Relaxed surfaces of Ba2RuH6 (Fm-3m)

Miller indices refer to the conventional cell with roughly a = 8.0 Å. A slab's termination, or an adsorbate's site, needn't be the most stable one. Unless it was free, the lattice is the bulk crystal's, which may come from another functional.

A (111) slab with Ba2 beyond the crystal's formula (8 Ba, 18 H and 3 Ru atoms), relaxed in r2SCAN+rVV10:
29
Lattice="5.6457 0 0 -2.8228 4.8893 0 0 0 31.9339" pbc="T T F"
Ba 0 0 7.982
H 0 1.41 10.339
H -1.602 4.184 10.339
H 1.602 4.184 10.339
Ba 2.823 1.63 10.351
Ru 0 0 11.344
H 1.214 0.701 12.36
H 4.432 0.701 12.36
H 2.823 3.488 12.36
Ba 0 3.26 12.521
Ba 0 0 14.826
H -1.222 2.554 14.967
H 1.222 2.554 14.967
H 0 4.671 14.967
Ru 0 3.26 15.967
H 0 1.848 16.967
H -1.222 3.965 16.967
H 1.222 3.965 16.967
Ba 2.823 1.63 17.107
Ba 0 3.26 19.413
H 1.609 0.929 19.574
H 4.037 0.929 19.574
H 2.823 3.031 19.574
Ru 2.823 1.63 20.59
Ba 0 0 21.583
H 2.823 0.22 21.595
H 1.602 2.335 21.595
H 4.044 2.335 21.595
Ba 2.823 1.63 23.952

A (111) slab with Ba2 beyond the crystal's formula (14 Ba, 36 H and 6 Ru atoms), relaxed in r2SCAN+rVV10:
56
Lattice="5.6457 0 0 0 9.7786 0 0 0 31.9339" pbc="T T F"
Ba 2.823 4.868 7.901
Ba 2.823 1.459 10.167
H 1.603 4.177 10.229
H 4.043 4.177 10.229
H 2.823 6.301 10.241
Ba 0 6.665 10.225
H 0 1.375 10.437
H 1.226 9.063 10.478
H 4.42 9.063 10.478
Ru 2.823 4.877 11.225
Ru 0 9.775 11.457
H 2.823 3.464 12.222
H 1.612 5.574 12.249
H 4.034 5.574 12.249
H 1.248 0.722 12.418
H 4.397 0.722 12.418
Ba 0 3.252 12.445
H 0 8.35 12.458
Ba 2.823 8.144 12.572
Ba 0 0.003 14.848
Ba 2.823 4.885 14.775
H 1.218 2.577 14.931
H 4.428 2.577 14.931
H 0 4.701 14.93
H 1.596 7.417 15.01
H 4.05 7.417 15.01
H 2.823 9.528 15.005
Ru 0 3.289 15.928
Ru 2.823 8.119 16.006
H 0 1.881 16.929
H 1.227 3.991 16.923
H 4.419 3.991 16.923
H 2.823 6.708 17.004
H 1.605 8.831 17.003
H 4.041 8.831 17.003
Ba 2.823 1.627 17.086
Ba 0 6.523 17.159
Ba 0 3.264 19.362
H 1.575 0.908 19.516
H 4.071 0.908 19.516
H 2.823 3.058 19.476
Ba 2.823 8.157 19.489
H 1.211 5.835 19.685
H 4.435 5.835 19.685
H 0 7.944 19.712
Ru 2.823 1.633 20.477
Ru 0 6.531 20.709
H 2.823 0.255 21.497
H 1.597 2.346 21.456
H 4.049 2.346 21.456
Ba 2.823 4.744 21.709
H 0 5.107 21.693
H 1.22 7.231 21.705
H 4.426 7.231 21.705
Ba 0 0.171 21.767
Ba 0 6.54 24.033

A (111) slab (6 Ba, 18 H and 3 Ru atoms), relaxed in r2SCAN+rVV10:
27
Lattice="5.6457 0 0 -2.8228 4.8893 0 0 0 27.3242" pbc="T T F"
Ba 2.823 1.63 7.947
H 0 1.41 8.043
H -1.602 4.184 8.043
H 1.602 4.184 8.043
Ru 0 0 9.038
H 1.241 0.717 10.024
H 4.405 0.717 10.024
H 2.823 3.456 10.024
Ba 0 3.26 10.211
Ba 0 0 12.502
H -1.223 2.553 12.666
H 1.223 2.553 12.666
H 0 4.672 12.666
Ru 0 3.26 13.662
H 0 1.847 14.658
H -1.223 3.966 14.658
H 1.223 3.966 14.658
Ba 2.823 1.63 14.823
Ba 0 3.26 17.113
H 1.582 0.913 17.301
H 4.064 0.913 17.301
H 2.823 3.063 17.301
Ru 2.823 1.63 18.287
H 2.823 0.22 19.281
H 1.602 2.335 19.281
H 4.044 2.335 19.281
Ba 0 0 19.377

A (111) slab with Ba4H2 beyond the crystal's formula (12 Ba, 26 H and 4 Ru atoms), relaxed in r2SCAN+rVV10:
42
Lattice="5.6457 0 0 0 9.7786 0 0 0 27.6332" pbc="T T F"
Ba 0.003 2.83 8.122
Ba 2.822 8.562 8.144
H 0.009 9.583 8.053
Ba 2.824 4.901 10.338
H 0.001 4.622 10.404
H 1.22 2.542 10.516
H 4.429 2.542 10.516
H 1.611 7.48 10.461
H 4.034 7.48 10.461
H 2.823 9.591 10.591
Ba 0 9.774 10.626
Ru 0.001 3.277 11.488
Ru 2.823 8.134 11.513
H 1.23 4.001 12.479
H 4.418 4 12.479
H 2.823 6.685 12.471
H 0.001 1.921 12.57
H 1.625 8.795 12.569
H 4.021 8.795 12.57
Ba 2.824 1.682 12.652
Ba 0 6.477 12.654
Ba 0 3.302 14.979
Ba 2.822 8.097 14.981
H 1.625 0.984 15.064
H 4.021 0.984 15.064
H 5.645 7.857 15.064
H 2.823 3.093 15.162
H 1.228 5.779 15.154
H 4.416 5.778 15.154
Ru 2.823 1.645 16.12
Ru 5.645 6.502 16.146
Ba 0 0.005 17.007
H 2.823 0.188 17.042
H 1.217 7.236 17.118
H 4.426 7.236 17.117
H 1.611 2.298 17.172
H 4.035 2.298 17.172
H 5.645 5.157 17.229
Ba 2.822 4.877 17.296
Ba 2.824 1.217 19.489
Ba 5.642 6.949 19.511
H 5.637 0.195 19.58

A (111) slab with Ba4H2 beyond the crystal's formula (12 Ba, 26 H and 4 Ru atoms, net moment 1.6 μB), relaxed in r2SCAN+rVV10:
42
Lattice="5.6457 0 0 0 9.7786 0 0 0 27.6332" pbc="T T F"
H 0.003 9.707 8.047
Ba 0.001 2.861 8.138
Ba 2.822 8.551 8.183
Ba 2.823 4.895 10.346
H 0 4.623 10.402
H 1.222 2.533 10.516
H 4.424 2.533 10.516
H 1.609 7.479 10.464
H 4.037 7.479 10.464
H 2.823 9.6 10.598
Ba 0 9.768 10.647
Ru 0 3.273 11.485
Ru 2.823 8.135 11.513
H 1.228 4.001 12.472
H 4.418 4.001 12.472
H 2.823 6.687 12.466
H 0 1.919 12.568
Ba 0 6.476 12.648
H 1.624 8.795 12.572
H 4.021 8.795 12.572
Ba 2.823 1.682 12.658
Ba 0 3.303 14.985
Ba 2.823 8.097 14.975
H 1.625 0.984 15.061
H 4.021 0.984 15.061
H 0 7.859 15.065
H 2.823 3.092 15.168
H 1.228 5.778 15.161
H 4.418 5.778 15.161
Ru 2.823 1.643 16.121
Ru 0 6.506 16.148
Ba 0 0.011 16.987
H 2.823 0.179 17.036
H 1.221 7.246 17.117
H 4.424 7.246 17.117
H 1.609 2.3 17.169
H 4.037 2.3 17.169
H 0 5.156 17.231
Ba 2.823 4.883 17.288
Ba 2.824 1.227 19.451
Ba 5.645 6.918 19.496
H 5.642 0.071 19.586

A (111) slab with Ba4H2 beyond the crystal's formula (12 Ba, 26 H and 4 Ru atoms, net moment 2 μB), relaxed in r2SCAN+rVV10:
42
Lattice="5.6457 0 0 0 9.7786 0 0 0 27.6332" pbc="T T F"
H 0.008 0.028 8.014
Ba 0.002 2.932 8.121
Ba 2.821 8.476 8.161
H 0 4.619 10.433
Ba 2.823 4.902 10.365
H 1.221 2.534 10.518
H 4.425 2.534 10.518
H 1.615 7.478 10.474
H 4.03 7.478 10.474
H 2.822 9.598 10.577
Ba 0 9.765 10.602
Ru 0 3.262 11.497
Ru 2.822 8.147 11.515
H 1.226 3.99 12.484
H 4.42 3.99 12.484
H 2.823 6.707 12.476
H 0 1.895 12.568
Ba 0 6.485 12.641
H 1.619 8.815 12.566
H 4.026 8.815 12.566
Ba 2.823 1.669 12.663
Ba 0 3.294 14.993
Ba 2.823 8.109 14.971
H 1.619 0.964 15.067
H 4.027 0.963 15.067
H 1.226 5.789 15.149
H 4.42 5.789 15.149
H 0 7.884 15.066
H 2.823 3.072 15.157
Ru 2.823 1.631 16.119
Ru 0 6.517 16.136
Ba 0 0.013 17.031
H 2.823 0.18 17.057
H 1.221 7.245 17.115
H 4.424 7.245 17.115
H 1.616 2.3 17.159
H 4.031 2.301 17.159
H 0 5.16 17.201
Ba 2.823 4.877 17.268
Ba 2.825 1.303 19.472
Ba 5.644 6.847 19.513
H 5.637 9.75 19.619
